Relaxed structures: Mg on InAs(110)

The contact is strained to fit the semiconductor's face, in one or more orientations, and the learned potential PET-MAD chose the terminations. DFT then relaxed each cell, with the semiconductor's middle held.

A periodic cell with two interfaces (As52In42Mg71), relaxed in r2SCAN:
165
Lattice="4.319 6.1079 0 -12.9569 6.1079 0 8.5543 0.4171 39.3007" pbc="T T T"
As -2.159 1.527 1.08
In -8.638 6.108 1.08
In -4.319 6.108 1.08
In 0 6.108 1.08
In 4.319 6.108 1.08
As -10.797 7.635 1.08
As -6.478 7.635 1.08
As -2.159 7.635 1.08
In -2.16 3.054 3.239
In 2.159 3.054 3.239
As -8.638 4.581 3.239
As -4.319 4.581 3.239
As 0 4.581 3.239
In -6.478 9.162 3.239
In -2.159 9.162 3.239
As -8.638 10.689 3.239
As 2.159 1.527 5.399
In -8.638 6.108 5.399
In -4.319 6.108 5.399
In 0 6.108 5.399
In 4.319 6.108 5.399
As -6.478 7.635 5.399
As -2.159 7.635 5.399
As 2.159 7.635 5.399
As -4.24 4.641 7.546
In -6.393 9.133 7.549
In -2.224 9.29 7.519
In -2.202 2.815 7.673
In 2.16 2.885 7.718
As 4.285 4.55 7.671
As -0.055 4.656 7.659
As -4.341 10.909 7.723
Mg -2.257 5.816 8.854
In 0.642 6.917 9.16
In -10.171 6.5 9.432
In 4.062 6.931 9.382
In -6.263 7.28 9.823
As -1.718 8.185 9.979
Mg -4.996 4.537 10.107
Mg -7.447 10.098 10.21
Mg 2.1 3.304 10.796
As -2.66 4.789 11.198
As 1.691 5.829 11.389
As -8.644 7.871 11.448
Mg -2.06 2.351 11.742
Mg -3.624 7.365 11.673
Mg -7.579 5.408 11.776
As -5.174 9.643 11.834
As 0.49 1.964 12.279
Mg -0.724 6.232 12.487
Mg 6.519 6.076 12.589
Mg 3.199 6.36 13.533
Mg -7.046 8.654 13.495
Mg -3.518 4.749 13.616
As -6.15 5.11 13.987
In 0.057 3.92 14.05
Mg -3.827 9.463 14.129
As -2.515 7.151 14.421
As 1.442 8.352 14.428
As 5.071 4.865 14.615
Mg -5.209 6.926 15.61
Mg -0.707 9.316 15.742
Mg 0.497 6.326 16.005
Mg 6.425 6.685 16.072
Mg -7.857 5.653 16.254
Mg -5.873 9.851 16.29
Mg 4.335 2.589 16.363
In 1.458 3.421 16.527
Mg 3.513 5.578 16.703
Mg 2.784 8.696 16.675
Mg -2.512 5.635 16.774
Mg -3.241 8.616 16.993
Mg -6.569 7.723 18.506
Mg -1.605 10.785 18.505
Mg -0.917 7.669 18.621
Mg -0.234 4.634 18.685
Mg 4.875 7.643 18.704
Mg 5.634 4.646 18.767
Mg 3.555 0.642 18.96
Mg 1.951 6.808 19.027
Mg -3.088 3.713 19.108
Mg 2.794 3.693 19.107
Mg -3.809 6.795 19.311
Mg -4.504 9.897 19.273
Mg 3.993 5.792 21.125
Mg 4.843 2.754 21.17
Mg -2.421 8.84 21.176
Mg 3.315 8.827 21.198
Mg -3.133 11.946 21.228
Mg -1.665 5.73 21.252
Mg 1.97 1.848 21.443
Mg 1.189 4.904 21.524
Mg 6.962 4.922 21.547
Mg 0.465 7.911 21.549
Mg -4.584 4.884 21.624
Mg -5.344 8.012 21.777
Mg 3.916 0.927 23.619
Mg -3.235 6.855 23.569
Mg 3.279 3.929 23.658
Mg -4.048 10.075 23.687
Mg 5.362 6.045 23.752
Mg 2.538 6.917 23.839
Mg 1.75 9.963 23.755
Mg 0.447 2.886 23.873
Mg -1.207 9.124 23.942
Mg -6.076 6.216 24.243
Mg -0.326 5.911 24.367
Mg 6.069 3.074 24.504
As 0.708 8.101 25.35
As 1.587 4.437 25.709
As 6.925 5.996 25.79
As -2.47 5.572 25.948
As -2.545 10.392 25.895
Mg 4.346 5.262 26.62
As -5.694 7.804 26.59
Mg -3.08 7.972 26.689
Mg 9.225 6.671 26.824
Mg -0.076 10.122 26.909
Mg 1.98 2.131 27.05
Mg -0.737 3.87 27.057
Mg 7.799 4.104 27.327
Mg 1.483 6.687 27.438
As 3.9 7.53 27.924
As 4.296 3.099 28.138
Mg -2.226 6.123 28.823
Mg 6.298 1.438 29.138
As 9.157 5.229 29.316
As 0.282 5.284 29.373
In -2.187 9.092 29.358
In 0.494 10.093 29.801
In 2.718 4.117 30.04
Mg 3.986 8.916 30.087
In 6.117 4.489 30.17
In -4.397 6.244 31.573
In 4.016 6.239 31.561
As 1.902 8.337 31.582
As 6.458 1.919 31.7
In 8.538 6.522 31.679
As 6.262 8.093 31.65
In -0.115 6.589 31.759
As -2.362 7.968 31.798
In 2.076 3.471 33.902
In 6.395 3.471 33.902
As -0.084 4.998 33.902
As 4.235 4.998 33.902
As 8.554 4.998 33.902
In -2.243 9.579 33.902
In 2.076 9.579 33.902
As -0.084 11.106 33.902
As 6.395 1.944 36.061
In -4.403 6.525 36.061
In -0.084 6.525 36.061
In 4.235 6.525 36.061
In 8.554 6.525 36.061
As -2.243 8.052 36.061
As 2.076 8.052 36.061
As 6.395 8.052 36.061
In 2.076 3.471 38.221
In 6.395 3.471 38.221
As -0.084 4.998 38.221
As 4.235 4.998 38.221
As 8.554 4.998 38.221
In -2.243 9.579 38.221
In 2.076 9.579 38.221
As -0.084 11.106 38.221

A periodic cell with two interfaces (As51In43Mg84), relaxed in r2SCAN:
178
Lattice="0 6.1079 0 -17.2759 0 0 0.4039 1.0785 42.474" pbc="T T T"
As -15.116 1.527 1.08
As -10.797 1.527 1.08
As -6.478 1.527 1.08
As -2.159 1.527 1.08
In -12.957 6.108 1.08
In -8.638 6.108 1.08
In -4.319 6.108 1.08
In 0 6.108 1.08
In -15.116 3.054 3.239
In -10.797 3.054 3.239
In -6.478 3.054 3.239
In -2.16 3.054 3.239
As -12.957 4.581 3.239
As -8.638 4.581 3.239
As -4.319 4.581 3.239
As 0 4.581 3.239
As -15.116 1.527 5.399
As -10.797 1.527 5.399
As -6.478 1.527 5.399
As -2.16 1.527 5.399
In -12.957 6.108 5.399
In -8.638 6.108 5.399
In -4.319 6.108 5.399
In 0 6.108 5.399
In -2.179 3.165 7.512
As 0.047 4.618 7.534
In -15.091 3.049 7.567
As -12.926 4.642 7.587
As -4.383 4.629 7.614
In -10.782 3.034 7.685
As -8.588 4.59 7.682
Mg -10.737 6.1 7.727
In -6.436 2.866 7.768
In -17.125 0.261 9.495
As -2.112 1.716 9.732
As -10.82 1.445 9.807
As -14.923 1.718 9.825
In -4.289 6.225 9.754
Mg -8.702 5.845 10.096
In -13.009 5.917 10.084
As -6.61 1.554 10.238
Mg -8.981 2.489 11.461
In -14.229 3.789 11.564
As -16.835 4.828 11.697
Mg -1.758 3.268 11.892
As -10.286 4.674 11.939
As -3.88 4.88 12.041
Mg -1.679 6.368 11.956
Mg -5.898 3.22 12.375
Mg -15.679 1.09 12.7
Mg -6.214 6.303 12.737
Mg -11.529 2.807 13.467
In -8.169 4.515 13.769
Mg -11.115 5.893 14.048
In -8.784 1.578 14.15
In -0.827 1.729 14.236
As -13.505 0.96 14.323
Mg -14.083 4.311 14.344
Mg -0.03 4.705 14.341
Mg -3.381 6.193 14.354
As -5.296 1.917 14.594
Mg -15.707 1.25 15.994
Mg -6.889 6.065 16.086
Mg -7.033 2.982 16.348
Mg -9.923 4.043 16.296
Mg -12.735 2.594 16.46
Mg -12.669 5.627 16.648
Mg -9.842 0.985 16.729
Mg -1.309 3.065 16.735
Mg -4.178 4.455 16.734
Mg -1.336 6.092 16.722
Mg -15.611 4.303 16.841
Mg -4.09 1.423 16.877
Mg -8.049 4.489 18.929
Mg -13.825 1.175 19.084
Mg -7.974 1.419 19.085
Mg -10.9 2.759 19.074
Mg -16.652 2.735 19.177
Mg -5.226 2.957 19.24
Mg -16.692 5.809 19.2
Mg -10.891 5.798 19.245
Mg -2.282 1.391 19.288
Mg -13.707 4.227 19.258
Mg -2.341 4.454 19.263
Mg -5.206 5.995 19.255
Mg -11.918 1.287 21.734
Mg -14.759 2.754 21.744
Mg -9.019 2.903 21.725
Mg -0.404 4.31 21.718
Mg -0.408 1.25 21.771
Mg -6.199 1.386 21.806
Mg -3.341 2.881 21.782
Mg -11.886 4.333 21.796
Mg -6.223 4.457 21.772
Mg -14.751 5.825 21.796
Mg -3.366 5.94 21.824
Mg -9.02 5.951 21.777
Mg -16.527 2.86 24.227
Mg -2.171 4.456 24.231
Mg -2.213 1.355 24.285
Mg -10.81 2.795 24.348
Mg -5.187 2.87 24.272
Mg -16.555 5.926 24.304
Mg -13.7 1.312 24.376
Mg -8.015 4.347 24.366
Mg -13.726 4.353 24.41
Mg -10.845 5.866 24.368
Mg -7.964 1.276 24.46
Mg -5.052 5.929 24.469
Mg -3.308 2.96 26.545
Mg -0.27 4.362 26.687
Mg -0.327 1.428 26.759
Mg -11.877 4.275 26.916
Mg -6.143 4.349 26.891
Mg -11.889 1.258 27.024
Mg -9.081 2.728 27.033
Mg -3.13 6.01 27.025
Mg -6.095 1.321 27.095
Mg -14.708 2.857 27.094
Mg -8.994 5.801 27.066
Mg -14.793 5.915 27.057
As -0.955 5.885 28.728
As -4.214 2.174 28.953
Mg -1.864 3.422 29.047
As -10.922 5.722 29.032
As -6.883 5.751 29.055
Mg -16.072 1.373 29.54
Mg -11.517 2.915 29.699
Mg -8.613 3.96 29.877
Mg -13.413 5.748 29.968
Mg -16.34 4.481 30.089
Mg -5.011 4.308 30.151
Mg -8.982 0.998 30.279
As -14.111 3.046 30.515
Mg -2.54 0.824 30.602
Mg -5.913 1.268 30.969
As -0.686 2.538 31.125
Mg -14.611 1.283 32.392
In -10.447 3.911 32.395
As -3.997 5.656 32.457
In -6.42 3.792 32.603
As -8.267 5.763 32.556
As -16.704 5.785 32.685
As -12.499 5.811 32.667
In -1.66 4.241 32.82
In -14.569 4.243 33.031
In -3.987 1.021 34.813
In -8.303 1.008 34.853
In -12.374 1.069 34.929
In 0.33 1.093 34.923
As -6.137 2.572 34.937
As -1.827 2.623 34.926
As -10.34 2.71 34.851
As -14.666 2.483 35.001
In -14.712 4.133 37.075
In -10.393 4.133 37.075
In -6.074 4.133 37.075
In -1.756 4.133 37.075
As -16.872 5.66 37.075
As -12.553 5.66 37.075
As -8.234 5.66 37.075
As -3.915 5.66 37.075
In -16.872 1.079 39.235
In -12.553 1.079 39.235
In -8.234 1.079 39.235
In -3.915 1.079 39.235
As -14.712 2.606 39.235
As -10.393 2.606 39.235
As -6.074 2.606 39.235
As -1.756 2.606 39.235
In -14.713 4.133 41.394
In -10.393 4.133 41.394
In -6.074 4.133 41.394
In -1.756 4.133 41.394
As -16.872 5.66 41.394
As -12.553 5.66 41.394
As -8.234 5.66 41.394
As -3.915 5.66 41.394
